Relaxed structures: amorphous SiO2/HfO2 with an oxide layer of 75% Ti and 25% Ba

Each slab has the added oxide between SiO2 below and HfO2 above. Learned potentials melted, quenched and relaxed it. DFT then relaxed only its middle, for up to 12 steps.

A slab (Ba2Hf24O110Si24Ti6), relaxed in r2SCAN:
166
Lattice="10.5 0 0 0 10.5 0 0 0 29" pbc="T T F"
O 3.696 0.195 5.165
O 1.957 2.213 5.203
O 0.95 10.071 5.252
O 6.264 9.827 5.366
O 7.103 7.134 5.539
O 8.821 9.131 5.548
Si 2.177 0.62 5.625
O 6.562 4.452 5.633
O 9.173 5.46 5.629
O 1.336 4.87 5.719
O 0.394 7.495 5.88
Si 5.102 0.3 6.022
O 3.919 3.954 5.978
Si 7.304 8.705 5.994
Si 10.387 9.056 6.036
O 5.554 1.892 6.142
Si 2.313 3.588 6.069
Si 7.601 5.665 6.076
Si 0.138 5.901 6.23
Si 5.445 3.518 6.436
O 2.238 0.575 7.234
O 4.855 10.169 7.506
O 2.057 3.175 7.617
O 6.982 8.707 7.607
O 10.259 9.547 7.579
O 7.612 5.646 7.698
O 0.058 5.784 7.845
O 5.776 3.847 8.026
Si 1.889 1.726 8.301
O 2.455 6.285 8.439
O 4.657 7.613 8.411
Si 5.565 8.991 8.372
O 0.335 1.472 8.698
Si 6.919 4.729 8.83
Si 10.296 10.442 8.908
Si 1.005 6.027 9.103
O 8.065 3.685 9.28
Si 3.594 6.942 9.374
O 2.836 1.661 9.608
O 1.06 9.898 9.778
O 8.998 10.112 9.818
O 5.688 9.463 9.873
O 0.618 7.327 10.022
O 1.072 4.748 10.105
O 3.041 8.238 10.136
O 6.567 5.537 10.208
O 3.942 5.791 10.443
Si 1.524 8.581 10.516
O 7.718 1.524 10.666
Si 8.271 2.99 10.706
O 4.977 1.206 11.1
Si 3.471 1.817 11.078
O 9.833 3.062 11.098
Si 8.401 0.168 11.267
Si 5.545 10.18 11.298
Si 0.163 4.413 11.398
O 3.432 3.372 11.49
O 9.827 5.75 11.734
Si 3.796 4.919 11.794
Si 6.702 5.175 11.815
O 7.494 3.766 11.901
O 7.033 9.981 11.891
O 1.703 8.936 12.095
O 2.637 0.939 12.208
O 4.416 9.478 12.252
O 9.47 0.379 12.393
O 5.256 4.922 12.479
Si 2.901 9.89 12.68
O 0.917 3.964 12.767
O 2.802 5.634 12.845
O 7.4 6.188 12.844
Ti 9.194 6.543 13.294
O 8.628 8.225 13.912
Ba 10.332 1.926 14.02
Ti 1.376 5.306 13.969
O 0.709 7.112 13.97
O 2.716 9.637 14.271
O 9.564 5.24 14.418
Ti 1.917 8.099 14.915
Si 8.232 8.966 15.261
O 6.933 9.957 15.335
O 1.827 4.302 15.386
O 2.912 6.738 15.452
O 9.451 10.109 15.523
Ba 7.177 5.034 15.728
O 4.721 4.705 16.232
Ti 6.713 1.047 16.274
O 8.012 2.32 16.266
O 8.172 7.84 16.44
O 1.07 1.261 16.486
O 5.119 1.806 16.459
Ti 3.115 5.107 16.5
O 1.214 8.657 16.521
Ti 0.166 10.269 16.8
O 2.884 3.656 17.961
O 6.952 0.813 18.102
O 2.988 6.267 18.14
O 10.036 3.559 18.154
O 6.526 6.276 18.234
O 10.009 8.977 18.234
O 9.949 0.976 18.258
Hf 4.632 2.468 18.32
O 6.537 3.464 18.288
O 10.068 6.439 18.291
O 6.421 8.792 18.326
O 2.999 1.157 18.381
Hf 1.229 2.329 18.422
O 3.124 8.78 18.353
Hf 8.321 2.442 18.483
Hf 1.253 7.744 18.538
Hf 8.228 7.676 18.483
Hf 4.801 7.7 18.725
Hf 10.028 5.017 19.727
Hf 6.526 4.947 19.758
Hf 2.948 4.993 19.79
Hf 6.541 10.245 19.804
Hf 3.061 10.26 19.797
O 1.282 3.871 19.936
O 4.662 3.924 19.854
Hf 9.96 10.261 19.883
O 8.311 3.898 19.97
O 8.265 9.103 20.022
O 1.262 9.163 19.988
O 4.918 1.195 20.054
O 1.188 1.198 20.193
O 8.281 1.195 20.238
O 4.742 6.415 20.245
O 8.258 6.399 20.194
O 1.339 6.45 20.206
O 4.791 9.134 20.18
O 3.022 0.042 21.896
O 6.526 0.043 21.896
O 10.025 0.042 21.897
O 3.029 5.293 21.896
O 6.531 5.293 21.892
O 10.026 5.292 21.895
O 3.03 2.57 22.096
O 6.532 2.571 22.093
O 10.029 2.57 22.094
O 3.029 7.821 22.09
O 6.528 7.82 22.087
O 10.029 7.82 22.09
Hf 1.278 1.458 22.382
Hf 4.782 1.46 22.38
Hf 8.279 1.458 22.382
Hf 1.279 6.709 22.377
Hf 4.778 6.709 22.376
Hf 8.279 6.708 22.375
Hf 3.03 4.044 23.482
Hf 6.532 4.048 23.48
Hf 10.029 4.044 23.482
Hf 3.028 9.296 23.48
Hf 6.527 9.293 23.479
Hf 10.027 9.295 23.48
O 4.782 5.341 23.849
O 1.276 0.09 23.854
O 4.776 0.091 23.852
O 8.277 0.091 23.857
O 1.278 2.898 23.91
O 4.783 2.9 23.907
O 8.28 2.901 23.907
O 1.28 5.339 23.851
O 8.279 5.343 23.853
O 1.278 8.149 23.902
O 4.779 8.149 23.903
O 8.276 8.15 23.899

A slab (Ba2Hf24O110Si24Ti6), relaxed in r2SCAN:
166
Lattice="10.5 0 0 0 10.5 0 0 0 29" pbc="T T F"
O 8.274 3.358 5.116
O 6.327 1.685 5.198
O 5.627 4.313 5.432
O 10.084 5.055 5.526
O 4.597 10.316 5.558
O 1.891 0.118 5.657
Si 6.782 3.162 5.688
O 0.167 2.249 5.831
Si 9.652 3.538 5.972
O 1.067 7.062 5.978
O 9.02 7.674 5.998
O 9.786 10.264 5.957
Si 5.993 0.391 6.125
O 7.184 9.766 6.06
O 3.271 8.268 6.197
O 3.303 5.57 6.273
Si 10.114 6.482 6.336
Si 3.222 9.884 6.278
Si 0.534 0.724 6.36
Si 8.67 9.215 6.488
Si 4.653 4.762 6.697
Si 2.508 6.942 6.69
O 6.888 3.154 7.316
O 4.352 3.371 7.534
O 5.704 0.952 7.649
O 9.363 3.619 7.555
O 5.41 5.811 7.663
O 3.261 10.345 7.83
O 9.987 6.098 7.928
O 0.81 0.624 7.989
Si 5.638 2.513 8.122
O 8.748 9.251 8.11
O 2.224 7.022 8.282
Si 9.175 4.836 8.594
O 6.569 7.898 8.608
Si 2.168 0.381 8.879
O 7.698 5.417 8.858
Si 6.348 6.304 8.863
Si 7.607 9.031 9.28
O 2.733 1.743 9.579
O 5.327 2.478 9.7
Si 2.12 7.763 9.735
O 2.014 9.416 9.711
O 6.824 10.383 9.723
O 9.676 4.234 10
O 5.626 5.889 10.25
Si 3.776 2.712 10.396
O 3.451 4.312 10.429
O 0.853 7.144 10.52
O 3.391 7.113 10.548
O 8.316 8.543 10.653
Si 4.171 5.752 10.935
Ti 5.904 0.87 10.98
O 0.415 2.318 11.407
Si 10.086 3.733 11.477
O 7.071 1.915 11.796
O 4.174 2.056 11.788
O 5.088 10.114 11.887
O 10.013 10.213 11.855
O 2.005 0.324 12.137
O 0.491 4.975 12.064
Si 0.585 6.635 12.051
Si 9.077 8.884 12.055
Si 0.506 0.923 12.376
O 8.906 3.531 12.54
O 4.356 5.56 12.539
O 9.754 7.462 12.462
Si 7.449 2.976 12.998
O 6.548 4.33 12.969
Ti 3.565 10.35 12.975
O 1.718 6.979 13.104
O 6.434 7.106 13.123
Si 5.766 5.669 13.41
O 8.192 9.265 13.368
Ba 2.465 3.361 13.637
O 3.383 8.807 13.777
O 0.34 1.473 13.856
O 7.308 2.137 14.341
Ti 6.798 8.491 14.321
O 3.447 0.976 14.441
O 5.848 9.979 14.54
Ti 1.949 7.992 14.708
O 5.543 5.712 15.02
O 4.781 3.14 15.238
O 1.185 9.518 15.253
Hf 5.526 1.285 15.429
Ba 9.156 0.437 15.513
O 2.933 4.819 15.622
O 0.784 6.585 15.552
O 7.339 8.075 16
Hf 2.465 0.358 16.229
Ti 4.718 4.636 16.212
O 3.014 7.603 16.232
Ti 1.966 5.962 16.641
O 4.304 0.631 16.86
O 6.85 1.476 16.851
O 1.36 1.792 16.955
O 4.137 5.897 17.704
O 5.784 4.008 17.766
O 1.415 4.571 17.899
O 8.771 9.613 17.874
O 2.366 9.665 17.927
Hf 7.448 8.138 18.024
O 9.122 1.674 18.08
O 8.998 4.13 18.097
O 5.473 8.854 18.157
Hf 7.356 2.737 18.261
Hf 0.258 2.829 18.339
Hf 3.648 7.934 18.272
O 9.316 7.117 18.386
O 1.599 7.151 18.432
O 6.997 6.392 19.121
Si 0.178 7.551 19.164
Hf 8.983 0.15 19.504
Hf 5.249 5.161 19.453
O 0.46 1.133 19.601
O 3.902 1.17 19.623
O 7.082 1.2 19.595
Hf 8.769 5.39 19.602
Hf 5.459 10.418 19.578
Hf 2.245 0.177 19.657
Hf 2.068 5.309 19.699
O 3.748 6.591 19.914
O 0.167 8.998 19.908
O 3.646 3.998 20.012
O 7.182 3.975 20.037
O 7.316 9.165 19.987
O 0.359 3.809 20.094
O 3.694 9.142 20.057
O 0.171 6.331 20.234
O 1.971 5.01 21.691
O 5.473 5.014 21.693
O 8.964 5.014 21.694
O 1.971 10.259 21.687
O 5.472 10.262 21.688
O 8.963 10.263 21.688
O 1.975 2.484 21.882
O 5.476 2.486 21.888
O 8.974 2.487 21.886
O 1.974 7.733 21.884
O 5.474 7.735 21.888
O 8.973 7.736 21.886
Hf 0.225 3.599 22.174
Hf 3.725 3.599 22.174
Hf 7.224 3.604 22.177
Hf 0.224 8.847 22.17
Hf 3.726 8.848 22.171
Hf 7.223 8.853 22.174
Hf 1.974 1.012 23.27
Hf 5.475 1.013 23.273
Hf 8.973 1.014 23.272
Hf 1.974 6.262 23.274
Hf 5.475 6.263 23.278
Hf 8.973 6.264 23.277
O 0.223 4.968 23.645
O 3.724 4.968 23.647
O 0.222 10.218 23.639
O 3.723 10.217 23.642
O 7.222 10.219 23.65
O 0.226 2.159 23.699
O 3.724 2.158 23.7
O 7.225 2.161 23.7
O 7.222 4.97 23.655
O 0.225 7.41 23.7
O 3.724 7.41 23.701
O 7.225 7.412 23.702

A slab (Ba2Hf24O110Si24Ti6), relaxed in r2SCAN:
166
Lattice="10.5 0 0 0 10.5 0 0 0 29" pbc="T T F"
O 10.432 10.447 5.015
O 2.629 0.649 5.116
O 0.204 5.222 5.113
O 7.85 9.579 5.139
O 2.8 4.302 5.233
O 0.784 2.546 5.294
O 5.471 4.987 5.345
O 8.093 5.905 5.304
O 6.049 7.687 5.498
O 9.876 7.841 5.467
O 5.212 10.276 5.512
Si 1.084 0.961 5.597
Si 1.238 4.073 5.694
Si 9.383 9.387 5.708
O 4.524 2.376 5.829
Si 6.55 6.152 5.811
Si 9.622 6.257 5.814
Si 4.257 4.004 5.928
Si 6.425 9.243 5.896
Si 4.026 0.804 5.985
O 1.032 0.646 7.185
O 1.184 4.244 7.306
O 9.28 9.691 7.314
O 6.723 6.075 7.406
O 9.85 6.064 7.433
O 3.598 0.367 7.518
O 4.113 4.438 7.486
O 6.734 9.429 7.499
Si 2.177 0.593 8.307
Si 0.467 5.274 8.326
Si 8.024 10.09 8.262
O 7.815 1.216 8.352
O 5.628 2.714 8.632
O 4.654 7.763 8.811
Si 5.941 6.67 8.861
O 2.256 9.476 8.895
Si 4.656 3.974 8.977
O 1.49 6.305 8.992
Si 6.827 1.949 9.378
O 1.677 1.533 9.487
O 10.175 4.458 9.457
O 5.401 5.304 9.526
Si 3.478 8.654 9.629
O 8.564 9.511 9.673
O 6.954 7.289 10.048
O 6.378 0.586 10.12
O 3.733 3.453 10.216
O 7.534 3.095 10.261
Si 1.357 6.895 10.503
O 0.174 7.999 10.547
O 4.118 9.865 10.481
O 2.787 7.613 10.723
Si 9.679 9.237 10.802
Si 1.046 1.392 10.994
Si 10.43 4.347 11.036
O 0.029 0.102 11.107
Si 5.395 10.476 11.225
O 0.371 2.827 11.351
O 0.96 5.58 11.435
Si 7.123 7.918 11.558
Si 7.79 3.437 11.825
O 6.097 9.139 11.846
Ti 3.732 2.551 11.895
O 9.076 4.472 11.893
O 2.308 1.406 11.971
O 8.643 8.567 11.959
O 5.062 1.311 12.076
O 7.918 2.032 12.547
O 6.635 4.333 12.505
O 6.848 6.881 12.77
O 3.653 3.605 13.306
Si 6.776 5.471 13.666
O 9.054 0.07 13.942
O 3.524 10.466 13.854
O 0.185 7.725 14.116
Ti 7.307 1.315 14.168
Ti 9.133 8.718 14.209
O 6.419 10.388 14.293
O 5.403 5.428 14.519
Ba 4.94 8.347 14.586
O 0.808 1.108 14.678
O 8.056 5.362 14.666
Ba 0.907 3.802 14.832
O 6.064 2.641 14.856
Ti 4.666 3.642 15.003
Ti 2.555 0.475 15.11
O 7.921 8.057 15.284
Si 9.88 0.67 15.36
O 8.725 1.956 15.364
O 3.197 2.277 15.507
O 2.208 6.139 15.515
Ti 1.19 7.618 15.687
O 2.453 9.062 15.686
O 9.901 9.529 15.859
Hf 8.437 5.729 16.622
O 4.41 4.087 16.846
O 10.104 7.035 16.789
O 9.749 4.114 16.947
O 10.067 1.08 17.022
O 7.391 0.357 17.238
O 4.408 7.554 17.184
O 2.034 0.536 17.323
O 4.482 0.459 17.254
O 7.251 4.225 17.295
Hf 8.332 9.093 17.316
O 1.918 3.987 17.384
Hf 8.467 2.428 17.459
Hf 3.106 5.786 17.514
O 7.362 7.294 17.53
Hf 3.227 2.287 17.616
O 1.911 7.583 17.585
Hf 3.231 9.282 17.789
O 9.876 9.222 18.617
Hf 5.887 0.544 18.768
Hf 0.551 0.594 18.765
Hf 0.403 4.09 18.818
Hf 0.345 7.381 18.841
Hf 5.785 7.375 18.828
O 7.094 2.248 18.942
Hf 5.94 4.044 18.916
O 4.58 5.662 18.882
O 4.628 2.36 19.013
O 9.803 2.365 19.029
O 9.759 5.75 19.044
O 4.713 9.242 19.114
O 1.84 5.758 19.212
O 7.205 9.292 19.238
O 1.879 2.198 19.259
O 1.856 9.393 19.336
O 7.032 5.736 19.515
O 5.868 7.582 20.847
O 0.599 0.47 20.946
O 0.703 4.046 20.917
O 0.633 7.491 20.948
O 5.906 4.035 20.966
O 3.17 7.531 21.037
O 5.982 0.566 21.094
O 3.248 4.069 21.096
O 3.187 0.413 21.182
Hf 2.347 2.277 21.324
Hf 2.141 5.732 21.342
Hf 7.174 9.226 21.33
O 8.442 3.77 21.386
Hf 2.059 9.228 21.407
Hf 7.383 5.596 21.513
O 8.418 7.622 21.557
O 8.493 0.138 21.982
Hf 7.295 2.075 22.472
Hf 4.657 7.504 22.451
Hf 10.021 3.955 22.57
Hf 4.777 4.205 22.605
Hf 10.079 7.297 22.608
Hf 4.709 0.318 22.704
Hf 10.254 0.618 22.703
O 1.018 2.281 22.849
O 3.933 2.282 22.774
O 0.827 5.707 22.912
O 3.514 5.822 22.941
O 6.006 6.034 22.887
O 5.952 9.041 22.9
O 8.887 5.648 23.031
O 3.403 9.165 23.013
O 0.426 9.192 23.056
O 9.105 2.228 23.412
O 6.465 3.561 23.391
O 6.235 1.008 23.712

A slab (Ba2Hf24O110Si24Ti6), relaxed in r2SCAN:
166
Lattice="10.5 0 0 0 10.5 0 0 0 29" pbc="T T F"
O 8.019 7.15 5.128
O 6.321 9.27 5.234
O 5.318 6.712 5.38
O 4.869 4.063 5.521
O 8.17 0.663 5.584
Si 6.573 7.713 5.706
O 5.598 1.404 5.755
O 0.346 6.641 5.776
O 3.066 2.214 5.934
Si 6.651 0.181 6.02
O 2.818 5.676 6.027
Si 4.449 5.534 6.121
O 0.367 1.914 6.172
Si 9.285 6.987 6.167
Si 4.62 2.615 6.253
Si 9.27 1.555 6.449
O 8.524 3.012 6.353
O 1.88 10.378 6.499
Si 1.857 1.486 6.731
Si 1.638 6.504 6.777
O 9.398 8.479 6.819
O 8.886 5.684 7.049
O 2.342 7.92 7.097
O 6.735 7.722 7.326
Si 8.494 4.187 7.465
O 6.513 10.289 7.619
O 4.791 5.529 7.716
Si 1.972 9.331 7.732
O 9.37 0.597 7.772
O 4.869 2.918 7.855
Si 9.541 9.507 8.075
O 7.057 4.287 8.166
O 1.124 5.967 8.244
O 2.27 1.735 8.318
Si 6.81 8.898 8.436
O 9.59 3.572 8.493
Si 5.484 4.293 8.51
O 0.569 9.319 8.568
O 3.149 9.835 8.724
O 8.299 9.082 9.068
Si 2.896 0.77 9.473
O 5.76 8.846 9.659
Si 0.597 6.232 9.782
O 10.222 7.492 10.04
Si 9.811 3.503 10.092
O 5.326 4.063 10.09
O 4.169 1.518 10.188
O 0.544 2.55 10.49
O 10.147 5.028 10.453
O 1.864 0.365 10.662
Si 4.321 3.013 10.837
O 2.886 3.719 10.774
O 1.909 6.149 10.756
O 8.562 2.895 10.973
Si 5.517 8.687 11.227
Si 0.86 1.303 11.476
O 6.163 7.184 11.625
Si 2.447 4.977 11.705
O 9.863 0.7 11.818
O 4.047 8.24 11.804
Ba 8.968 7.304 12.058
O 6.059 9.895 12.145
Si 8.833 1.907 12.252
O 3.85 5.579 12.333
O 4.797 2.974 12.392
Si 4.74 6.884 12.474
O 7.463 1.333 12.845
O 1.548 1.653 12.9
O 1.508 4.414 12.867
Si 6.381 0.312 13.469
O 9.543 2.734 13.458
O 9.145 5.337 13.803
O 5.223 7.058 13.978
O 0.375 7.493 13.957
Ti 1.271 2.996 14.119
O 5.143 1.129 14.233
Ti 4.827 3.085 14.178
O 6.577 3.484 14.547
O 6.819 9.978 14.769
O 3.001 3.001 14.889
Hf 8.458 3.688 14.906
Ti 10.321 6.198 14.973
O 4.51 4.865 15.266
O 1.069 4.806 15.38
O 0.44 2.167 15.596
Ti 4.92 6.696 15.718
Ba 1.859 9.051 15.673
O 4.543 8.695 15.833
Ti 5.3 10.255 15.993
O 8.707 5.306 16.119
Hf 2.784 4.585 16.392
O 3.767 0.673 16.538
O 3.16 6.682 16.457
O 10.494 7.329 16.549
O 8.482 2.548 16.676
O 6.507 6.718 16.65
Si 7.63 5.738 17.235
Hf 10.411 1.937 17.491
O 2.026 3.022 17.691
O 6.066 10.474 17.718
O 7.039 4.399 17.941
O 1.372 0.464 17.994
O 4.308 5.066 17.983
O 8.883 0.615 18.14
O 1.644 5.493 18.111
Hf 7.161 1.857 18.186
O 5.199 2.459 18.196
Hf 3.347 1.575 18.267
O 8.65 6.259 18.418
Hf 0.144 6.907 18.432
Ti 3.382 6.699 18.541
O 1.961 8.046 18.623
O 4.599 7.938 18.788
O 10.232 3.324 18.987
Hf 5.273 4.147 19.533
O 10.206 8.562 19.459
Hf 1.641 4.169 19.634
O 7.21 8.503 19.567
Hf 5.575 9.485 19.552
Hf 1.458 9.764 19.628
Hf 8.501 4.577 19.702
Hf 8.672 9.841 19.697
O 3.42 0.146 19.81
O 7.238 2.976 19.838
O 3.369 3.08 19.867
O 6.929 0.523 20.079
O 10.458 5.599 20.143
O 10.441 0.471 20.229
O 6.76 5.525 20.215
O 3.257 5.74 20.155
O 1.65 4.485 21.774
O 5.146 4.486 21.776
O 8.655 4.489 21.776
O 1.645 9.736 21.769
O 5.155 9.737 21.77
O 8.65 9.738 21.769
O 1.654 1.764 21.957
O 5.149 1.765 21.962
O 8.651 1.764 21.962
O 1.651 7.01 21.967
O 5.15 7.012 21.964
O 8.649 7.013 21.965
Hf 3.4 0.647 22.248
Hf 10.402 0.645 22.249
Hf 6.9 0.647 22.25
Hf 3.4 5.893 22.259
Hf 6.899 5.897 22.256
Hf 10.4 5.894 22.259
Hf 1.653 3.229 23.355
Hf 5.149 3.229 23.357
Hf 8.653 3.229 23.355
Hf 1.65 8.48 23.353
Hf 5.151 8.481 23.353
Hf 8.65 8.484 23.354
O 3.396 4.52 23.733
O 6.9 4.523 23.727
O 10.405 4.522 23.733
O 3.398 9.771 23.716
O 6.902 9.776 23.725
O 10.399 9.774 23.724
O 3.4 2.077 23.782
O 6.9 2.083 23.778
O 10.404 2.08 23.776
O 3.402 7.33 23.785
O 6.899 7.333 23.782
O 10.398 7.332 23.782

A slab (Ba2Hf24O110Si24Ti6), relaxed in r2SCAN:
166
Lattice="10.5 0 0 0 10.5 0 0 0 29" pbc="T T F"
O 5.676 0.878 5.095
O 5.989 3.707 5.227
O 4.788 8.552 5.311
O 7.83 5.786 5.502
O 5.156 6.067 5.857
O -0.001 6.681 5.95
Si 5.198 10.013 5.914
Si 5.959 2.256 5.977
Si 6.423 5.077 6.003
O 2.629 6.923 5.989
Si 4.192 7.309 6.217
O 2.158 2.069 6.371
O 1.403 4.589 6.366
Si 8.938 6.659 6.357
O 8.448 8.192 6.35
O 8.978 0.225 6.585
O 7.445 2.252 6.6
O 3.774 10.405 6.583
Si 1.363 6.176 6.689
O 10.113 2.678 6.893
O 6.44 9.789 6.935
O 4.737 2.256 7.077
Si 1.163 3.161 7.053
Si 8.029 9.513 7.143
Si 3.377 1.341 7.167
Si 8.837 1.728 7.197
O 6.666 4.734 7.597
O 4.245 7.67 7.814
O 8.926 6.031 7.868
O 1.363 6.406 8.317
O 6.693 7.176 8.438
O 1.645 3.34 8.608
Si 7.486 5.762 8.551
O 2.813 1.052 8.664
O 8.643 1.626 8.805
O 8.263 9.516 8.753
Si 5.213 7.354 9.055
Si 7.947 0.371 9.606
O 6.421 0.877 9.703
Si 2.533 2.321 9.653
O 4.721 5.923 9.669
Si 1.179 6.75 9.859
O 7.689 5.14 9.972
O 5.001 8.561 10.143
O 4.117 2.344 10.228
O 0.294 8.091 10.279
O 0.016 5.781 10.614
O 2.556 6.801 10.69
Si 5.463 1.642 10.811
Ba 9.08 3.496 10.912
O 2.75 4.297 10.933
Si 3.686 5.629 10.891
O 1.646 2.017 10.974
O 8.657 0.354 11.069
Si 9.858 7.173 11.266
O 8.297 7.563 11.314
O 6.293 2.837 11.535
O 5.08 0.303 11.707
Si 4.909 9.169 11.654
O 4.605 5.571 12.209
Ti 2.59 3.01 12.329
O 6.041 8.306 12.456
O 3.517 9.03 12.504
Si 7.259 7.257 12.574
Si 8.838 0.296 12.674
O 7.12 5.681 12.806
O 10.331 7.078 12.835
Ti 5.697 4.218 12.913
O 4.234 3.079 13.057
O 9.777 9.557 13.073
O 9.288 1.78 13.279
O 7.395 0.413 13.48
O 2.296 1.247 13.664
O 1.563 3.741 13.657
O 7.279 3.364 13.817
O 8.078 7.745 13.932
Si 9.653 8.136 13.88
Ti 3.105 10.1 13.935
Si 7.797 1.902 14.119
O 5.377 4.926 14.862
Ti 1.745 2.516 15.002
O 1.942 9.352 15.036
O 4.603 10.121 15.027
Ba 8.749 5.136 15.139
O 10.205 7.818 15.35
O 9.735 10.458 15.492
O 7.647 1.76 15.724
O 3.219 2.549 16.034
O 0.264 2.727 15.99
O 4.653 7.637 16.182
Si 5.231 9.178 16.15
O 6.868 9.267 16.241
Ti 8.296 0.104 16.39
Ti 5.305 5.728 16.366
Hf 0.633 9.261 16.501
O 7.053 6.326 16.652
O 1.068 0.528 17.501
O 3.696 5.666 17.613
O 5.606 4.077 17.735
O 9.031 9.258 17.712
O 4.844 9.492 17.727
O 8.738 1.257 17.886
O 5.566 1.526 17.87
Hf 3.842 2.716 17.897
O 8.942 3.815 17.894
O 1.939 8.639 17.944
Hf 0.144 2.436 18.03
Hf 7.361 7.888 18.006
O 1.899 3.42 18.131
Hf 3.71 7.71 18.316
Hf 7.183 2.672 18.354
O 0.409 6.002 18.711
O 5.664 7.077 18.796
O 3.424 1.124 19.15
O 8.395 6.858 19.178
Hf 5.323 0.142 19.416
Hf 1.936 5.033 19.398
Hf 9.214 5.139 19.422
Hf 1.777 10.278 19.37
Hf 5.201 5.251 19.484
Hf 8.993 10.429 19.512
O 7.061 9.275 19.628
O 0.145 1.181 19.678
O 7.123 1.322 19.828
O 3.798 3.796 19.823
O 7.107 4.131 19.846
O 3.415 6.43 19.893
O 3.662 9.167 19.914
O 0.2 3.801 19.965
O 0.093 9.173 19.955
O 1.886 5.039 21.557
O 5.384 5.043 21.557
O 8.877 5.043 21.558
O 1.885 10.29 21.558
O 5.385 10.293 21.559
O 8.878 10.294 21.559
O 1.89 2.514 21.749
O 5.39 2.516 21.755
O 8.889 2.518 21.755
O 1.89 7.764 21.751
O 5.391 7.767 21.755
O 8.888 7.768 21.755
Hf 0.14 3.63 22.041
Hf 3.639 3.631 22.042
Hf 7.138 3.633 22.044
Hf 0.14 8.88 22.042
Hf 3.641 8.881 22.043
Hf 7.138 8.884 22.046
Hf 1.89 1.044 23.142
Hf 5.389 1.046 23.145
Hf 8.889 1.047 23.144
Hf 1.89 6.293 23.14
Hf 5.39 6.294 23.143
Hf 8.889 6.297 23.143
O 0.136 5.001 23.51
O 3.639 5 23.513
O 7.135 5.003 23.517
O 0.136 10.251 23.512
O 3.64 10.251 23.514
O 7.135 10.254 23.519
O 0.142 2.192 23.568
O 3.637 2.193 23.569
O 7.141 2.196 23.57
O 0.142 7.442 23.567
O 3.639 7.442 23.569
O 7.141 7.445 23.571
